Relaxed structures from a DFT study of an O vacancy near the interface of SiO2 on Si(001)

They can include metastable forms and reference structures, such as a clean host or a free molecule. Learned potentials proposed many of the starting structures, and made any amorphous part.

A periodic cell (H6O85Si166, charge +2), relaxed in r2SCAN:
257
Lattice="12.1738 0 0 0 12.1738 0 -0.3008 0.1299 29.8115" pbc="T T T"
O 5.966 6.084 0.088
Si 9.385 11.254 0.086
Si 2.457 8.898 0.364
O 10.456 10.117 0.481
Si 4.476 5.601 0.609
Si 7.464 6.626 0.635
Si 11.716 7.675 0.616
Si 7.139 10.534 0.568
Si 11.925 3.96 0.726
Si 1.771 0.734 0.772
Si 5.733 2.083 0.866
Si 9.626 3.313 0.857
O 9.867 0.322 0.993
Si 2.272 10.857 1.747
Si 3.504 7.343 1.836
Si 6.081 0.008 1.876
Si 7.196 8.582 1.915
Si 10.895 9.416 1.921
Si 0.962 2.461 2.04
Si 4.731 3.765 2.045
Si 8.401 4.957 1.984
Si 12.087 5.891 1.997
Si 9.619 1.415 2.188
Si 5.317 8.014 3.227
Si 0.457 10.368 3.23
Si 4.133 11.581 3.151
Si 2.883 3.069 3.323
Si 1.749 6.64 3.267
Si 9.021 9.084 3.319
Si 7.773 0.696 3.416
Si 6.634 4.265 3.378
Si 10.215 5.546 3.378
Si 11.464 1.778 3.533
Si 3.518 1.198 4.599
Si 5.959 6.169 4.62
Si 1.101 8.517 4.587
Si 4.73 9.794 4.622
Si 10.816 3.698 4.732
Si 2.329 4.894 4.707
Si 8.412 10.949 4.652
Si 7.162 2.475 4.782
Si 9.623 7.333 4.753
Si 12.088 12.096 4.751
Si 1.742 0.595 6.043
Si 5.309 1.828 6.04
Si 4.175 5.506 6.025
Si 7.772 6.717 6.048
Si 11.484 7.949 6.036
Si 2.911 9.152 5.983
Si 6.568 10.371 6.007
Si 9.012 3.07 6.099
Si 0.491 4.295 6.054
Si 10.216 11.55 6.059
Si 9.633 1.223 7.408
Si 1.114 2.45 7.381
Si 4.748 3.672 7.391
Si 8.387 4.901 7.428
Si 12.076 6.123 7.405
Si 3.545 7.338 7.373
Si 7.17 8.546 7.398
Si 10.841 9.742 7.424
Si 2.333 10.953 7.397
Si 5.962 12.184 7.39
Si 7.794 0.63 8.748
Si 2.929 3.073 8.749
Si 11.463 1.85 8.751
Si 6.567 4.269 8.774
Si 10.242 5.509 8.756
Si 1.731 6.72 8.752
Si 5.361 7.926 8.767
Si 9.007 9.13 8.774
Si 0.497 10.385 8.763
Si 4.146 11.568 8.758
Si -0.101 0.046 10.122
Si 3.538 1.242 10.101
Si 7.207 2.453 10.124
Si 10.872 3.685 10.116
Si 2.349 4.896 10.12
Si 5.96 6.09 10.145
Si 9.611 7.296 10.141
Si 1.099 8.542 10.097
Si 4.76 9.756 10.12
Si 8.407 10.985 10.107
Si 2.923 9.134 11.45
Si 1.721 0.656 11.488
Si 5.367 1.841 11.455
Si 9.04 3.096 11.475
Si 0.545 4.272 11.479
Si 4.145 5.492 11.531
Si 7.793 6.671 11.518
Si 11.456 7.92 11.463
Si 6.583 10.386 11.469
Si 10.234 11.617 11.46
Si 9.662 1.291 12.827
Si -0.053 6.098 12.817
Si 7.167 8.543 12.796
Si 10.814 9.762 12.775
Si 2.311 10.959 12.777
Si 5.975 12.218 12.833
Si 1.168 2.48 12.899
Si 4.789 3.635 12.858
Si 8.428 4.859 12.928
Si 3.51 7.346 12.862
Si 8.972 9.193 14.127
Si 0.48 10.326 14.104
Si 4.121 11.549 14.139
Si 7.811 0.744 14.161
Si 11.479 1.899 14.221
Si 10.341 5.505 14.199
Si 5.354 7.975 14.178
Si 3.035 3.009 14.294
Si 6.563 4.222 14.289
Si 1.717 6.695 14.26
Si 9.706 7.399 15.442
Si 8.355 11.064 15.437
Si -0.112 12.157 15.438
Si 5.965 6.161 15.5
Si 3.582 1.1 15.636
Si 10.92 3.709 15.65
Si 2.5 4.893 15.605
Si 1.033 8.545 15.568
Si 4.757 9.781 15.559
Si 7.142 2.389 15.751
Si 7.933 6.587 16.668
Si 10.26 11.443 16.734
Si 1.77 0.11 16.826
Si 2.814 9.352 16.835
Si 6.43 10.929 16.782
Si 8.884 3.548 16.895
Si 0.688 4.326 16.941
Si 11.232 8.465 16.901
Si 5.536 1.05 17.002
Si 4.297 5.571 17.03
O 8.281 5.058 17.136
O 10.711 9.959 17.262
O 2.308 10.822 17.333
O 0.399 5.79 17.592
H 4.784 4.341 17.724
H 10.006 0.155 17.9
O 7.837 7.621 17.924
O 1.288 0.785 18.224
O 1.074 3.368 18.206
O 3.054 8.42 18.173
O 6.885 10.163 18.172
O 9.233 3.092 18.428
O 11.331 7.844 18.405
Si 4.137 7.304 18.665
Si 11.711 6.345 18.842
Si 7.023 8.683 18.823
O 10.378 5.458 18.979
O 5.527 8.088 18.969
Si 1.622 2.114 19.066
Si 4.642 1.352 19.214
O 3.236 2.206 19.259
Si 9.68 4.139 19.594
O 4.353 12.024 19.8
O 3.713 6.719 20.143
O 5.69 2.116 20.19
O 0.428 6.334 20.168
O 7.832 8.835 20.209
O 8.408 4.63 20.431
O 0.832 2.006 20.474
O 10.781 3.41 20.487
H 2.159 11.004 20.585
O 6.074 5.735 20.772
Si 3.492 11.385 21.043
O 10.642 0.859 21.119
H 2.447 7.961 21.089
O 8.689 11.19 21.111
O 8.081 1.54 21.162
Si 11.565 2.2 21.18
Si 4.713 6.357 21.39
Si 6.598 2.054 21.529
Si 7.274 4.946 21.509
Si 8.137 9.727 21.525
Si 9.166 0.449 21.663
Si 0.576 6.94 21.654
O 4.246 10.095 21.664
O 1.76 8.03 21.761
O 6.72 3.553 22.13
O 11.372 7.661 22.072
O 3.386 0.34 22.206
O 5.077 7.695 22.21
O 4.027 5.232 22.324
O 6.756 9.808 22.353
O 9.261 9.094 22.477
O 5.907 1.086 22.642
O 0.82 5.659 22.616
Si 5.259 9.255 22.586
O 11.768 2.652 22.723
O 7.795 5.887 22.725
Si 4.379 1.126 23.199
O 3.915 2.668 23.186
O 10.013 4.646 23.16
Si 10.43 8.284 23.206
O 9.17 0.473 23.288
Si 3.899 4.22 23.578
Si 11.002 3.554 23.823
Si 8.982 5.712 23.808
O 9.744 7.104 24.09
Si 1.105 5.302 24.154
O 11.309 9.2 24.227
O 4.986 9.432 24.189
O 2.485 4.499 24.303
Si 9.888 0.996 24.625
O 4.307 0.423 24.671
O 11.379 0.389 24.675
O 10.054 2.598 24.722
O -0.072 4.333 24.724
O 5.069 4.493 24.678
O 1.167 6.675 24.996
O 4.846 7.044 25.116
O 1.737 12.064 25.052
O 8.41 5.162 25.212
Si 5.452 8.506 25.433
O 7.08 8.507 25.597
Si 4.979 5.612 25.838
Si 11.199 9.386 25.837
Si 0.293 12.167 25.773
Si 3.174 12.284 25.772
O 9.042 0.524 25.902
O 9.607 9.466 26.112
Si 1.124 7.376 26.441
O -0.195 10.726 26.361
O 2.261 8.532 26.498
O 11.864 8.118 26.618
Si 8.084 9.289 26.601
Si 7.794 5.101 26.683
O 6.306 5.718 26.75
O 3.087 1.421 26.751
O 3.713 5.27 26.769
O 7.458 10.776 26.808
O 3.354 11.013 26.757
O 0.477 1.181 26.922
O 4.831 8.953 26.873
O 7.565 3.557 27.115
Si 3.342 9.472 27.238
Si 8.29 12.11 27.17
Si 1.788 1.922 27.563
O 1.386 6.202 27.556
O 1.831 3.543 27.656
O 8.758 5.901 27.72
O 7.305 1.052 27.814
Si 2.502 5.036 27.787
O 8.17 8.505 28.019
O 9.351 11.727 28.338
Si 7.494 2.556 28.353
Si 8.737 7.169 28.751
O 3.028 9.374 28.839
O 1.883 1.301 29.098
H -0.091 4.243 29.136
H 6.038 10.465 29.145
O 8.819 2.823 29.224
O 3.149 5.204 29.268
O 10.258 7.427 29.312
O 6.21 2.772 29.377
O 0.657 8.437 29.788

A periodic cell (H6O85Si166, net moment 2 μB), relaxed in r2SCAN:
257
Lattice="12.1738 0 0 0 12.1738 0 -0.3008 0.1299 29.8115" pbc="T T T"
O 0.95 8.304 -0.001
O 5.954 6.085 0.108
Si 9.337 11.234 0.114
Si 2.441 8.926 0.412
O 10.406 10.093 0.505
Si 1.389 0.6 0.584
Si 5.403 1.968 0.559
Si 4.472 5.56 0.646
Si 11.711 7.673 0.643
Si 7.087 10.551 0.612
Si 7.449 6.618 0.663
Si 11.92 3.918 0.772
Si 9.607 3.296 0.877
O 9.811 0.308 1.01
Si 2.258 10.92 1.73
Si 3.501 7.332 1.842
Si 6.057 0.091 1.855
Si 7.181 8.583 1.931
Si 10.882 9.415 1.942
Si 0.98 2.372 2.01
Si 4.762 3.678 2.001
Si 8.384 4.942 2.005
Si 12.083 5.875 2.006
Si 9.589 1.401 2.21
Si 4.136 11.566 3.113
Si 5.307 8.001 3.244
Si 0.471 10.368 3.214
Si 2.875 3.066 3.266
Si 1.745 6.631 3.275
Si 9.008 9.081 3.337
Si 7.736 0.675 3.411
Si 6.59 4.252 3.364
Si 10.206 5.539 3.383
Si 11.467 1.776 3.51
Si 3.511 1.193 4.558
Si 5.959 6.149 4.621
Si 1.094 8.517 4.581
Si 4.73 9.808 4.611
Si 10.812 3.683 4.727
Si 2.337 4.865 4.687
Si 8.405 10.957 4.661
Si 12.077 12.091 4.739
Si 7.155 2.47 4.771
Si 9.615 7.326 4.761
Si 1.742 0.593 6.017
Si 5.293 1.82 6.017
Si 0.493 4.287 6.04
Si 4.166 5.499 6.018
Si 11.482 7.944 6.035
Si 2.913 9.15 5.971
Si 6.564 10.36 6.008
Si 9.002 3.063 6.09
Si 7.761 6.713 6.053
Si 10.217 11.538 6.057
Si 9.629 1.218 7.4
Si 1.11 2.44 7.367
Si 4.742 3.661 7.38
Si 8.384 4.892 7.424
Si 12.074 6.112 7.396
Si 3.542 7.333 7.363
Si 7.171 8.543 7.402
Si 10.841 9.736 7.425
Si 2.327 10.953 7.382
Si 5.954 12.184 7.378
Si 7.788 0.625 8.738
Si 11.46 1.845 8.742
Si 2.924 3.067 8.739
Si 1.728 6.715 8.744
Si 4.141 11.563 8.748
Si 6.56 4.26 8.766
Si 10.239 5.502 8.75
Si 5.357 7.921 8.762
Si 9.006 9.125 8.774
Si 0.499 10.379 8.757
Si 3.533 1.236 10.093
Si 7.203 2.447 10.118
Si 10.869 3.678 10.11
Si 2.345 4.89 10.112
Si 5.956 6.083 10.138
Si 9.61 7.289 10.137
Si 1.097 8.537 10.093
Si 4.755 9.752 10.112
Si 8.404 10.982 10.102
Si 12.07 12.215 10.115
Si 5.363 1.835 11.449
Si 2.921 9.129 11.445
Si 1.718 0.651 11.482
Si 9.035 3.09 11.47
Si 0.54 4.268 11.474
Si 4.14 5.486 11.524
Si 7.789 6.665 11.511
Si 11.453 7.915 11.459
Si 6.58 10.382 11.462
Si 10.231 11.613 11.456
Si 9.659 1.286 12.823
Si -0.057 6.093 12.814
Si 7.163 8.537 12.79
Si 10.81 9.758 12.772
Si 2.308 10.954 12.772
Si 5.97 12.212 12.828
Si 1.163 2.475 12.895
Si 4.784 3.63 12.853
Si 8.424 4.853 12.924
Si 3.507 7.34 12.858
Si 8.967 9.186 14.121
Si 0.477 10.32 14.099
Si 4.117 11.544 14.136
Si 7.807 0.738 14.157
Si 11.476 1.894 14.218
Si 10.336 5.502 14.194
Si 5.351 7.969 14.172
Si 3.03 3.003 14.29
Si 6.557 4.218 14.284
Si 1.713 6.691 14.255
Si 9.7 7.394 15.443
Si 8.351 11.059 15.433
Si -0.115 12.151 15.435
Si 5.962 6.158 15.499
Si 3.576 1.095 15.634
Si 10.915 3.704 15.647
Si 2.493 4.888 15.602
Si 1.031 8.54 15.567
Si 4.753 9.775 15.557
Si 7.138 2.385 15.746
Si 7.928 6.583 16.666
Si 10.257 11.434 16.728
Si 1.766 0.103 16.823
Si 2.812 9.348 16.83
Si 6.426 10.922 16.776
Si 8.878 3.545 16.89
Si 0.683 4.318 16.937
Si 11.229 8.458 16.893
Si 5.531 1.044 16.998
Si 4.291 5.568 17.025
O 8.276 5.054 17.143
O 10.707 9.952 17.265
O 2.305 10.816 17.336
O 0.397 5.779 17.601
H 4.778 4.344 17.73
H 10.004 0.145 17.896
O 7.832 7.613 17.931
O 1.282 0.773 18.226
O 1.07 3.358 18.204
O 3.051 8.418 18.174
O 6.88 10.158 18.172
O 9.224 3.087 18.427
O 11.329 7.839 18.402
Si 4.134 7.3 18.662
Si 11.704 6.34 18.842
Si 7.018 8.68 18.823
O 10.369 5.456 18.982
O 5.522 8.085 18.973
Si 1.615 2.104 19.064
Si 4.638 1.345 19.211
O 3.228 2.194 19.264
Si 9.671 4.135 19.591
O 4.356 12.018 19.804
O 3.71 6.715 20.143
O 5.683 2.115 20.189
O 0.415 6.329 20.174
O 7.826 8.838 20.211
O 8.399 4.626 20.43
O 0.819 2 20.472
O 10.771 3.405 20.484
H 2.16 11.004 20.585
O 6.071 5.738 20.776
Si 3.489 11.389 21.049
O 10.631 0.861 21.134
H 2.452 7.935 21.071
O 8.681 11.191 21.12
O 8.07 1.537 21.166
Si 11.557 2.201 21.186
Si 4.708 6.357 21.393
Si 6.586 2.054 21.531
Si 7.27 4.947 21.513
Si 8.127 9.726 21.53
Si 9.155 0.451 21.679
Si 0.568 6.951 21.653
O 1.76 8.034 21.735
O 4.239 10.102 21.681
O 6.712 3.554 22.129
O 11.372 7.692 22.061
O 3.376 0.354 22.198
O 5.066 7.698 22.209
O 4.021 5.23 22.323
O 6.745 9.807 22.354
O 9.25 9.091 22.48
O 5.895 1.087 22.642
O 0.805 5.679 22.625
Si 5.249 9.256 22.602
O 11.77 2.665 22.721
O 7.794 5.888 22.724
Si 4.366 1.128 23.208
O 3.91 2.672 23.189
O 9.996 4.633 23.161
Si 10.429 8.292 23.209
O 9.152 0.477 23.3
Si 3.889 4.224 23.587
Si 10.995 3.553 23.831
Si 8.977 5.71 23.815
O 9.755 7.096 24.076
Si 1.093 5.318 24.165
O 11.302 9.208 24.228
O 4.981 9.429 24.2
O 2.468 4.503 24.29
O 11.386 0.38 24.639
Si 9.893 0.982 24.638
O 4.296 0.411 24.665
O 10.056 2.588 24.724
O -0.088 4.348 24.724
O 5.058 4.501 24.68
O 1.165 6.689 25.002
O 1.736 12.036 25.042
O 4.85 7.044 25.12
O 8.404 5.179 25.216
Si 5.444 8.507 25.456
O 7.071 8.511 25.61
Si 11.188 9.394 25.844
Si 0.292 12.175 25.762
Si 3.162 12.285 25.78
O 9.075 0.498 25.921
Si 4.973 5.614 25.854
O 9.595 9.454 26.102
O -0.215 10.74 26.355
Si 1.124 7.388 26.456
O 2.255 8.549 26.497
O 11.859 8.126 26.615
Si 8.076 9.293 26.62
O 3.067 1.44 26.715
Si 7.798 5.101 26.7
O 3.696 5.285 26.762
O 6.303 5.708 26.754
O 7.453 10.783 26.795
O 3.355 11.018 26.765
O 0.47 1.206 26.874
O 4.816 8.953 26.887
O 7.602 3.554 27.105
Si 8.288 12.111 27.192
Si 3.329 9.48 27.27
Si 1.779 1.929 27.573
O 1.818 3.56 27.616
O 1.382 6.213 27.559
O 8.754 5.923 27.721
O 7.307 1.066 27.792
Si 2.495 5.038 27.8
O 8.166 8.511 28.031
Si 7.462 2.571 28.367
O 9.326 11.7 28.361
Si 8.727 7.174 28.781
O 3.003 9.373 28.855
O 1.876 1.328 29.074
O 8.795 2.823 29.238
H -0.125 4.231 29.173
H 6.017 10.44 29.173
O 6.164 2.81 29.309
O 3.147 5.213 29.268
O 10.252 7.433 29.327

A periodic cell (H6O85Si166, charge +2, net moment 2 μB), relaxed in r2SCAN:
257
Lattice="12.1738 0 0 0 12.1738 0 -0.3008 0.1299 29.8115" pbc="T T T"
O 0.983 8.344 0.014
O 5.989 6.05 0.121
Si 9.345 11.261 0.111
Si 2.483 8.971 0.381
O 10.373 10.055 0.446
Si 2.604 1.021 0.586
Si 4.491 5.547 0.629
Si 11.74 7.672 0.604
Si 7.091 10.581 0.62
Si 5.054 1.84 0.673
Si 11.88 3.868 0.677
Si 7.475 6.621 0.67
Si 9.484 3.252 0.882
O 9.913 0.259 1.062
Si 2.376 11.024 1.69
Si 3.528 7.346 1.827
Si 6.056 0.088 1.916
Si 1.15 2.42 1.913
Si 7.199 8.599 1.925
Si 10.898 9.437 1.894
Si 8.415 4.965 2.044
Si 12.105 5.839 1.958
Si 4.786 3.703 2.061
Si 9.666 1.384 2.225
Si 0.522 10.43 3.12
Si 1.761 6.636 3.236
Si 5.331 8.008 3.24
Si 4.179 11.544 3.19
Si 2.898 3.155 3.33
Si 9.041 9.091 3.317
Si 7.781 0.693 3.408
Si 11.602 1.785 3.427
Si 6.627 4.264 3.385
Si 10.258 5.548 3.376
Si 1.121 8.558 4.524
Si 3.543 1.225 4.58
Si 5.988 6.164 4.632
Si 10.892 3.674 4.689
Si 2.357 4.931 4.738
Si 9.656 7.342 4.749
Si 4.76 9.786 4.656
Si 8.431 10.965 4.652
Si -0.049 12.107 4.709
Si 7.202 2.477 4.783
Si 1.77 0.606 6.019
Si 5.333 1.84 6.026
Si 4.203 5.532 6.042
Si 7.801 6.728 6.045
Si 11.523 7.977 6.007
Si 2.92 9.152 5.972
Si 6.601 10.364 6.017
Si 10.253 11.56 6.028
Si 9.068 3.072 6.064
Si 0.518 4.314 6.055
Si 9.668 1.23 7.393
Si 1.141 2.455 7.373
Si 4.777 3.678 7.39
Si 8.433 4.902 7.407
Si 12.097 6.146 7.394
Si 3.563 7.354 7.382
Si 7.208 8.552 7.408
Si 10.873 9.761 7.409
Si 2.352 10.963 7.385
Si 5.986 12.195 7.382
Si 7.821 0.64 8.734
Si 11.489 1.861 8.743
Si 2.957 3.078 8.745
Si 4.167 11.575 8.749
Si 6.607 4.275 8.758
Si 10.271 5.526 8.75
Si 1.752 6.727 8.754
Si 5.388 7.94 8.77
Si 9.041 9.144 8.772
Si 0.519 10.396 8.757
Si -0.08 0.056 10.118
Si 3.56 1.245 10.098
Si 7.235 2.461 10.117
Si 10.899 3.697 10.108
Si 2.371 4.899 10.115
Si 5.99 6.095 10.132
Si 9.637 7.308 10.137
Si 1.12 8.55 10.092
Si 4.782 9.767 10.118
Si 8.432 10.999 10.101
Si 1.739 0.664 11.489
Si 5.392 1.848 11.451
Si 9.066 3.105 11.471
Si 0.569 4.277 11.483
Si 4.175 5.495 11.526
Si 7.818 6.683 11.518
Si 11.477 7.927 11.469
Si 2.94 9.14 11.451
Si 6.605 10.401 11.47
Si 10.253 11.634 11.461
Si 9.682 1.303 12.832
Si -0.027 6.105 12.816
Si 7.183 8.552 12.791
Si 10.829 9.773 12.767
Si 2.326 10.963 12.774
Si 5.995 12.228 12.836
Si 1.187 2.485 12.903
Si 4.81 3.639 12.857
Si 8.45 4.866 12.921
Si 3.534 7.347 12.853
Si 8.99 9.206 14.134
Si 0.491 10.333 14.114
Si 4.132 11.554 14.144
Si 7.829 0.753 14.171
Si 11.496 1.911 14.231
Si 10.363 5.506 14.211
Si 5.373 7.983 14.187
Si 3.054 3.015 14.303
Si 6.588 4.227 14.295
Si 1.742 6.694 14.272
Si 9.728 7.408 15.431
Si 8.364 11.069 15.446
Si -0.106 12.163 15.443
Si 5.98 6.164 15.497
Si 3.591 1.103 15.637
Si 2.526 4.897 15.62
Si 1.046 8.545 15.564
Si 4.767 9.788 15.561
Si 10.938 3.717 15.667
Si 7.158 2.396 15.761
Si 7.952 6.601 16.682
Si 1.774 0.113 16.841
Si 6.438 10.938 16.802
Si 10.27 11.449 16.752
Si 8.896 3.559 16.927
Si 11.243 8.468 16.925
Si 2.825 9.353 16.857
Si 5.542 1.058 17.009
Si 0.704 4.34 16.965
O 8.298 5.074 17.138
Si 4.325 5.578 17.051
O 10.73 9.965 17.271
O 2.31 10.821 17.341
O 0.426 5.805 17.615
H 4.818 4.342 17.73
H 10.016 0.156 17.921
O 7.852 7.645 17.92
O 1.276 0.787 18.23
O 1.064 3.369 18.22
O 3.071 8.418 18.184
O 6.893 10.173 18.189
O 11.339 7.843 18.421
O 9.225 3.111 18.462
Si 4.155 7.305 18.694
Si 7.039 8.693 18.844
Si 11.725 6.344 18.869
O 10.396 5.449 18.976
O 5.545 8.091 18.976
Si 1.61 2.113 19.084
Si 4.628 1.353 19.21
O 3.224 2.208 19.245
Si 9.69 4.152 19.634
O 4.342 12.016 19.766
O 5.673 2.131 20.168
O 0.427 6.334 20.199
O 3.73 6.712 20.159
O 7.859 8.831 20.218
O 0.824 2.004 20.489
O 10.79 3.418 20.518
O 8.434 4.674 20.472
H 2.141 11.017 20.552
O 6.093 5.736 20.822
Si 3.469 11.402 21.023
O 10.636 0.869 21.148
O 8.054 1.474 21.072
Si 11.566 2.203 21.221
H 2.403 7.992 21.153
O 8.766 11.144 21.161
Si 4.724 6.362 21.421
Si 6.598 2.024 21.496
Si 7.287 4.932 21.559
Si 8.142 9.706 21.558
Si 9.156 0.446 21.67
Si 0.542 6.929 21.7
O 4.208 10.117 21.668
O 1.694 8.054 21.799
O 3.362 0.399 22.138
O 6.751 3.509 22.117
O 11.306 7.595 22.102
O 5.071 7.724 22.203
O 6.726 9.851 22.307
O 4.029 5.244 22.35
O 9.187 9.004 22.545
O 5.896 1.052 22.593
O 0.82 5.65 22.649
Si 5.24 9.287 22.584
O 11.783 2.648 22.758
O 7.774 5.826 22.819
Si 4.373 1.126 23.166
O 3.957 2.68 23.193
O 9.986 4.581 23.232
O 9.073 0.563 23.283
Si 10.383 8.212 23.263
Si 3.911 4.225 23.607
Si 11.015 3.52 23.888
Si 8.957 5.634 23.911
Si 1.11 5.294 24.191
O 9.723 7.032 24.169
O 11.286 9.145 24.24
O 4.985 9.466 24.18
O 2.487 4.481 24.315
O 11.299 0.263 24.57
O 4.286 0.368 24.6
Si 9.847 0.96 24.638
O 5.077 4.524 24.699
O 10.111 2.545 24.803
O -0.064 4.326 24.762
O 1.177 6.666 25.029
O 1.707 12.005 24.951
O 4.832 7.08 25.099
O 8.399 5.053 25.308
Si 5.45 8.537 25.428
O 7.077 8.521 25.575
Si 0.26 12.152 25.667
Si 3.128 12.277 25.695
Si 4.977 5.662 25.847
Si 11.195 9.381 25.849
O 8.994 0.483 25.904
O 9.605 9.461 26.125
O -0.196 10.73 26.334
Si 1.134 7.391 26.469
O 2.262 8.554 26.49
O 3.021 1.468 26.577
O 11.869 8.123 26.64
Si 8.084 9.264 26.611
O 0.416 1.264 26.691
O 6.305 5.801 26.748
O 3.318 11.046 26.73
Si 7.73 5.043 26.772
O 3.709 5.327 26.77
O 4.826 8.999 26.857
O 7.45 10.735 26.851
O 7.339 3.547 27.242
Si 3.333 9.509 27.229
Si 8.224 12.112 27.19
Si 1.721 1.957 27.413
O 1.81 3.583 27.561
O 1.402 6.239 27.601
O 7.159 1.006 27.755
Si 2.504 5.047 27.788
O 8.734 5.804 27.804
O 8.173 8.424 27.993
Si 7.091 2.475 28.418
O 9.286 11.803 28.376
Si 8.747 7.123 28.776
O 3.033 9.404 28.829
O 1.73 1.275 28.88
H -0.17 4.247 29.088
O 5.634 2.512 29.169
H 6.009 10.475 29.189
O 3.165 5.161 29.272
O 10.282 7.403 29.304
O 8.311 2.735 29.454
